Relaxed surfaces of Nb4O5 (Cmmm)

Miller indices refer to the conventional cell with roughly a = 4.2 Å, b = 12.7 Å, c = 4.2 Å. A slab's termination, or an adsorbate's site, needn't be the most stable one. Unless it was free, the lattice is the bulk crystal's, which may come from another functional.

A (010) slab (8 Nb and 10 O atoms), relaxed in r2SCAN:
18
Lattice="4.1113 0 0 0 4.2191 0 0 0 25.4138" pbc="T T F"
O 2.056 0 7.442
O 0 2.11 7.413
Nb 2.056 2.11 7.527
O 0 0 9.541
Nb 2.056 0 9.486
Nb 0 2.11 9.495
O 2.056 0 11.632
O 0 2.11 11.572
Nb 2.056 2.11 11.584
O 0 0 13.842
Nb 2.056 0 13.829
O 2.056 2.11 13.782
Nb 0 0 15.918
O 0 2.11 15.873
Nb 2.056 2.11 15.928
Nb 2.056 0 17.886
O 0 0 18.001
O 2.056 2.11 17.971

A (311) slab (32 Nb and 40 O atoms), relaxed in r2SCAN with the first 27 atoms held:
72
Lattice="7.8879 0 0 0.3311 10.6216 0 0 0 25.1569" pbc="T T F"
Nb 6.309 2.813 10.699
Nb 2.531 8.124 10.699
O 4.634 1.621 10.913
O 0.812 6.901 10.918
Nb 6.89 5.613 11.149
O 1.459 9.748 11.361
Nb 3.585 3.262 11.572
O 1.775 1.974 11.803
O 5.842 7.255 11.808
Nb 0.057 0.752 12.022
Nb 4.166 6.062 12.022
O 2.491 4.87 12.236
O 6.557 10.15 12.242
Nb 4.748 8.863 12.473
O 6.873 2.376 12.684
Nb 1.442 6.511 12.895
O 7.521 5.224 13.126
O 3.699 10.504 13.132
Nb 5.802 4.001 13.346
Nb 2.024 9.312 13.346
O 4.083 2.778 13.565
O 0.348 8.12 13.56
Nb 2.274 1.491 13.796
O 4.731 5.626 14.008
Nb 7.187 9.761 14.219
O 5.378 8.473 14.45
O 1.225 3.132 14.455
O 7.858 0.062 7.412
O 3.958 8.56 7.431
O 0.653 2.772 7.721
Nb 1.974 4.176 7.971
Nb 6.845 1.616 8.104
O 1.115 5.847 8.062
Nb 2.84 7.162 8.174
O 5.125 0.53 8.256
O 5.781 3.281 8.69
Nb 3.851 10.008 8.689
O 2.277 0.809 9.102
O 6.358 6.101 9.15
Nb 8.093 7.348 9.119
Nb 0.889 10.169 9.14
Nb 4.812 4.887 9.327
O 7.075 8.995 9.517
O 2.963 3.688 9.579
Nb 1.116 2.388 9.812
O 3.612 6.523 9.968
Nb 5.777 0.047 10.228
O 7.987 4.022 10.535
O 4.28 9.377 10.517
Nb 7.455 1.926 14.681
Nb 3.624 7.232 14.739
O 5.772 0.739 14.842
O 1.864 5.999 14.895
Nb 7.967 4.665 15.197
O 2.61 8.875 15.4
Nb 4.763 2.38 15.593
O 2.922 1.103 15.821
Nb 5.205 5.253 15.937
O 6.94 6.34 16.038
Nb 1.452 10.455 16.006
O 7.724 9.291 16.202
Nb 5.947 8.052 16.275
O 3.645 3.926 16.394
O 0.15 1.457 16.683
Nb 2.516 5.529 16.746
O 0.764 4.292 17.145
Nb 7.098 3.015 17.233
Nb 3.36 8.324 17.245
O 5.093 9.609 17.342
Nb 3.938 0.688 17.448
O 5.305 2.113 17.717
O 2.329 6.902 18.074

A (112) slab (24 Nb and 30 O atoms), relaxed in r2SCAN with the first 20 atoms held:
54
Lattice="6.7318 0 0 -2.6442 9.0062 0 0 0 25.7578" pbc="T T F"
O 2.785 4.771 11.048
Nb 4.134 0.275 11.052
Nb 4.749 5.347 11.344
Nb 1.275 1.413 11.635
O -0.02 5.924 11.639
O 3.396 2.035 11.955
Nb 5.41 2.626 12.258
O 4.088 7.129 12.258
O 0.692 3.218 12.562
Nb 2.812 3.84 12.881
O 1.463 8.335 12.877
Nb 3.426 8.912 13.173
O 1.302 0.482 13.468
Nb -0.047 4.977 13.464
O 2.074 5.6 13.784
O 5.41 1.688 14.087
Nb 4.088 6.191 14.087
O -0.631 6.782 14.39
O 2.785 2.894 14.706
Nb 1.49 7.405 14.71
O 2.653 6.655 7.394
O -0.758 6.439 7.71
Nb 4.323 7.411 7.698
O 3.592 4.057 8.029
Nb 1.742 3.434 8.413
O 6.684 0.137 8.513
Nb -1.274 4.589 8.615
O 0.775 5.003 9.035
Nb 2.82 5.738 9.236
O 4.108 1.208 9.269
Nb 5.936 1.734 9.454
O 1.359 2.342 9.838
Nb -0.089 6.776 9.843
O 1.999 7.467 10.138
O 5.427 3.575 10.371
Nb 4.093 8.137 10.423
O -0.627 8.65 10.682
Nb 4.748 3.426 15.026
O -0.004 4.031 15.209
Nb -1.412 8.484 15.317
O 3.315 0.133 15.719
Nb 5.331 0.64 16.03
O 4.161 5.204 15.967
O 0.686 1.25 16.335
Nb 2.817 2.045 16.446
O 1.468 6.285 16.482
Nb 0.09 3.08 16.889
Nb 3.477 7.041 16.949
O -1.388 7.547 17.043
Nb 4.246 4.149 17.691
O 2.782 8.663 17.702
Nb 1.328 5.078 17.92
O 2.378 3.306 18.083
O -0.589 4.39 18.384

A (001) slab (12 Nb and 15 O atoms), relaxed in r2SCAN with the first 9 atoms held:
27
Lattice="4.2191 0 0 -2.1095 6.3927 0 0 0 25.0582" pbc="T T F"
O 0 0 11.501
Nb 2.11 0 11.501
O 2.11 2.068 11.501
O 0 4.325 11.501
Nb 0 0 13.557
Nb 2.11 2.039 13.557
O 0 2.121 13.557
O 2.11 4.272 13.557
Nb 0 4.354 13.557
O 0 0 7.3
Nb 2.11 0 7.268
O 2.11 1.906 7.526
O 0 4.487 7.526
Nb 0 0 9.343
Nb 2.11 2.022 9.444
Nb 0 4.371 9.444
O 0 2.135 9.47
O 2.11 4.258 9.47
O 0 0 15.665
Nb 2.11 0 15.716
O 2.11 2.089 15.661
O 0 4.304 15.661
Nb 2.11 2.034 17.599
Nb 0 4.358 17.599
Nb 0 0 17.699
O 0 2.105 18.103
O 2.11 4.288 18.103

A (201) slab (24 Nb and 30 O atoms), relaxed in r2SCAN with the first 18 atoms held:
54
Lattice="7.8879 0 0 -2.4739 7.4899 0 0 0 25.1028" pbc="T T F"
Nb 0.057 0.079 11.144
O 6.226 1.321 11.144
Nb 4.417 2.629 11.144
Nb 1.111 5.018 11.144
O -0.698 6.326 11.144
O 3.368 1.13 12.082
Nb 1.692 2.341 12.082
O 0.017 3.553 12.082
O 4.399 6.086 12.082
Nb 6.856 2.054 13.021
O 5.047 3.362 13.021
Nb 3.328 4.604 13.021
O 1.61 5.846 13.021
Nb -0.2 7.155 13.021
O 5.762 0.588 13.959
O 2.257 3.122 13.959
O -1.249 5.656 13.959
Nb 4.964 6.867 13.959
O 6.026 4.933 7.155
O 2.794 7.269 7.155
Nb 4.289 5.934 7.472
Nb 3.578 0.685 7.693
Nb -0.471 3.613 7.693
O 6.699 1.971 8.234
O -0.23 6.979 8.234
O 3.268 4.521 8.293
Nb 0.617 0.853 8.357
Nb 5.717 0.425 9.248
O 3.944 1.837 9.239
Nb 2.231 3.087 9.244
O 0.507 4.321 9.239
Nb -1.389 5.562 9.248
O 1.133 1.567 10.179
O 5.5 4.086 10.239
Nb 3.829 5.297 10.175
O 2.155 6.504 10.239
O 2.955 0.411 14.841
O -0.537 2.935 14.841
Nb 1.2 1.66 14.949
Nb 5.529 4.229 14.901
Nb 2.281 6.577 14.901
O 0.123 0.17 15.865
O 4.566 2.702 15.922
O 1.133 5.183 15.922
Nb 2.841 3.931 15.998
Nb 3.661 1.107 16.571
Nb -0.097 3.824 16.571
O 6.167 5.035 16.782
Nb 4.43 6.128 16.832
O 2.847 7.435 16.782
Nb 0.831 1.15 17.551
O 3.4 4.704 17.662
O 2.606 0.705 18.142
O -0.148 2.696 18.142

A (110) slab (12 Nb and 15 O atoms), relaxed in r2SCAN with the first 9 atoms held:
27
Lattice="4.1113 0 0 0 6.7318 0 0 0 26.1088" pbc="T T F"
O 0 4.107 11.397
Nb 2.056 4.134 11.405
Nb 0 6.071 12.044
O 0 1.302 12.692
Nb 2.056 1.275 12.684
O 2.056 3.396 13.383
O 0 5.41 14.048
Nb 2.056 5.41 14.048
O 2.056 0.692 14.712
O 0 5.528 7.043
Nb 2.056 5.384 7.526
Nb 0 0.581 8.075
O 0 2.608 8.297
Nb 2.056 2.532 8.59
O 2.056 4.684 9.352
O 0 0.004 10.017
Nb 2.056 0.045 9.958
O 2.056 2.051 10.618
O 0 2.764 15.309
Nb 2.056 2.75 15.398
Nb 0 4.671 16.107
O 0 6.667 16.717
Nb 2.056 6.691 16.931
O 2.056 1.96 17.309
Nb 2.056 3.9 17.888
O 0 3.925 18.004
O 2.056 5.847 18.548

A (113) slab (32 Nb and 40 O atoms), relaxed in r2SCAN with the first 29 atoms held:
72
Lattice="6.7318 0 0 2.7654 12.7033 0 0 0 25.8046" pbc="T T F"
O 4.088 7.582 10.841
Nb 1.275 1.835 11.048
O 3.396 2.497 11.275
O 8.195 8.864 11.28
Nb 5.41 3.126 11.49
Nb 3.426 9.477 11.49
O 7.423 3.754 11.705
O 5.39 10.09 11.699
Nb 2.812 4.416 11.931
O 2.765 11.373 12.138
Nb 6.685 5.626 12.345
O 2.074 6.288 12.571
O 6.873 12.655 12.577
Nb 6.071 0.565 12.786
Nb 4.088 6.917 12.786
O 1.302 1.178 12.996
O 6.101 7.545 13.001
Nb 8.222 8.207 13.228
O 5.41 2.46 13.435
Nb 5.363 9.417 13.642
O 2.785 3.743 13.873
O 7.483 10.079 13.868
Nb 4.749 4.356 14.083
Nb 2.765 10.707 14.083
O 6.712 4.969 14.293
O 4.779 11.336 14.298
Nb 6.9 11.998 14.525
O 4.088 6.251 14.731
Nb 1.275 0.504 14.938
O 8.054 10.184 7.389
Nb 2.967 11.018 7.59
O 4.619 10.051 7.799
O 6.594 0.132 8.155
O 2.281 7.721 8.422
O 4.057 1.258 8.743
Nb 5.815 1.919 8.844
Nb 7.164 7.144 8.881
Nb 4.142 8.301 8.95
O 0.991 2.352 9.276
O 6.182 8.78 9.25
Nb 8.214 9.566 9.357
O 5.331 3.797 9.478
Nb 5.312 10.676 9.8
O 7.394 11.398 10.003
O 2.773 5.109 10.056
Nb 4.628 5.545 10.114
Nb 2.753 12.076 10.155
O 4.779 12.622 10.382
O 6.733 6.275 10.453
Nb 4.149 0.634 10.645
O 3.337 1.19 15.249
O 8.153 7.496 15.197
Nb 3.345 8.131 15.399
Nb 5.353 1.803 15.548
O 5.382 8.674 15.49
Nb 2.774 3.153 15.697
O 0.67 2.448 15.767
Nb 6.666 4.338 16.093
O 2.92 10.043 16.059
O 6.911 11.057 16.459
Nb 4.029 5.463 16.606
O 3.926 12.536 16.737
O 2.045 4.884 16.784
Nb 8.821 11.907 16.803
Nb 8.251 7.097 17.214
Nb 5.386 7.861 17.247
O 5.396 0.944 17.29
O 6.045 5.908 17.286
Nb 2.925 9.217 17.944
Nb 6.891 9.869 17.997
O 4.917 9.316 18.546
O 8.03 8.455 18.895
